Relaxed surfaces of K3Ca12Bi4Se3Br9 (R32)

Miller indices refer to the conventional cell with roughly a = 17.7 Å, c = 10.8 Å. A slab's termination, or an adsorbate's site, needn't be the most stable one. Unless it was free, the lattice is the bulk crystal's, which may come from another functional.

A (02-21) slab (8 Bi, 18 Br, 24 Ca, 6 K and 6 Se atoms), relaxed in r2SCAN with the first 31 atoms held:
62
Lattice="12.5237 0 0 0.0141 12.5237 0 0 0 25.2072" pbc="T T F"
Ca 6.276 2.918 10.761
Ca 0.014 3.005 10.848
Ca 3.243 6.255 10.809
Br 0.063 0.004 10.873
Bi 9.414 9.365 10.946
Ca 3.309 12.509 10.869
Bi 3.128 3.12 10.98
Bi 9.424 3.137 10.963
Br 12.493 6.203 10.963
Bi 3.152 9.382 10.963
Se 6.254 12.481 10.963
Br 6.294 6.304 11.053
Ca 9.295 6.251 11.079
Ca 0.025 9.476 11.117
Ca 6.279 9.536 11.057
Ca 9.215 12.513 11.165
Br 0.059 3.124 14.046
Br 3.235 6.24 14.042
Br 3.138 0.042 14.143
Se 9.4 0.025 14.126
Ca 9.309 2.97 14.098
Ca 3.257 3.239 14.094
Br 6.258 3.214 14.146
Br 9.317 6.203 14.079
K 0.014 6.254 14.094
Ca 2.995 9.292 14.091
Br 6.227 9.296 14.109
Se 0.05 9.386 14.062
Ca 9.613 9.588 14.094
K 0.021 12.517 14.094
K 6.283 12.517 14.094
K 6.215 0.003 7.686
K 0.055 6.183 7.653
K 6.321 6.277 7.663
Br 6.48 9.403 7.714
Br 12.267 3.046 7.814
Se 6.371 3.137 7.777
Se 3.173 6.338 7.828
Br 9.454 6.443 7.791
Br 12.488 9.393 7.841
Br 3.08 12.228 7.794
Br 9.457 12.445 7.778
Ca 9.256 2.901 7.984
Ca 3.54 3.496 7.974
Ca 2.981 9.245 7.987
Ca 9.501 9.486 8
Ca 9.422 -0.001 17.021
Ca 0.017 9.134 17.007
Ca 6.288 3.255 17.139
Ca 9.62 6.266 17.119
Ca 6.292 9.218 17.064
Ca 3.12 0 17.187
Ca 0.011 3.323 17.204
Ca 2.968 6.27 17.166
Br 6.221 0.039 17.306
Br 0.058 0.118 17.313
Bi 3.164 3.126 17.265
Bi 9.393 3.129 17.304
Se 0.035 6.219 17.259
Br 6.234 6.245 17.27
Bi 3.171 9.411 17.292
Bi 9.397 9.401 17.312
